Relaxed structures from a DFT study of these cases:
- solid Ga(C5H11N)Cl3 (C5H11N has SMILES C1CCNCC1); molecular crystal, 2 formula units per primitive cell
- gaseous Ga(C5H11N)Cl3 (C5H11N has SMILES C1CCNCC1); 2 formula units per primitive cell

They can include metastable forms, forms that only their symmetry keeps from distorting, and reference structures, such as a clean host or a free molecule. Many lattices were held, and may come from another functional.

The crystal (Ga(C5H11N)Cl3), relaxed in rev-vdW-DF2 with the lattice free:
{"group": "P-1", "cell": {"a": 6.575, "b": 8.397, "c": 9.304, "alpha": 86.07, "beta": 81.11, "gamma": 79.63}, "sites": [["C", "2i", 0.1343, 0.8033, 0.1584], ["C", "2i", 0.1781, 0.6192, 0.1778], ["C", "2i", 0.4038, 0.5591, 0.2041], ["C", "2i", 0.4044, 0.8275, 0.3124], ["C", "2i", 0.4528, 0.6434, 0.3322], ["Cl", "2i", 0.185, 0.2279, 0.4536], ["Cl", "2i", 0.237, 0.8308, 0.7304], ["Cl", "2i", 0.2782, 0.1935, 0.0615], ["Ga", "2i", 0.1005, 0.1229, 0.2653], ["H", "2i", 0.0303, 0.1509, 0.8533], ["H", "2i", 0.0688, 0.5799, 0.2707], ["H", "2i", 0.0853, 0.8458, 0.3776], ["H", "2i", 0.1457, 0.5672, 0.0798], ["H", "2i", 0.2329, 0.8448, 0.0612], ["H", "2i", 0.3605, 0.6059, 0.4347], ["H", "2i", 0.3812, 0.3926, 0.6542], ["H", "2i", 0.4262, 0.8874, 0.4091], ["H", "2i", 0.431, 0.427, 0.2248], ["H", "2i", 0.4888, 0.4157, 0.8952], ["H", "2i", 0.4959, 0.128, 0.7828], ["N", "2i", 0.182, 0.8821, 0.2868]]}

A free molecule (5 C, 3 Cl, 1 Ga, 11 H and 1 N atoms), relaxed in rev-vdW-DF2:
21
pbc="F F F"
H 1.926 1.362 2.031
H 0.448 0.459 2.404
H 2.361 -0.083 0.051
H 2.141 -1.11 1.476
H 0.947 2.162 -0.114
H -0.165 2.551 1.206
H -0.235 -1.557 0.834
H 0.852 -1.988 -0.508
H -1.383 1.56 -0.769
H -1.556 0.541 0.68
H 0.34 0.102 -1.528
Cl -2.571 0.316 -3.1
Cl -3.068 -1.95 -0.249
Cl -0.628 -2.77 -2.873
C 1.093 0.804 1.575
C 1.619 -0.41 0.804
C 0.282 1.714 0.648
C 0.485 -1.152 0.105
C -0.831 0.939 -0.049
N -0.295 -0.244 -0.794
Ga -1.763 -1.245 -1.829
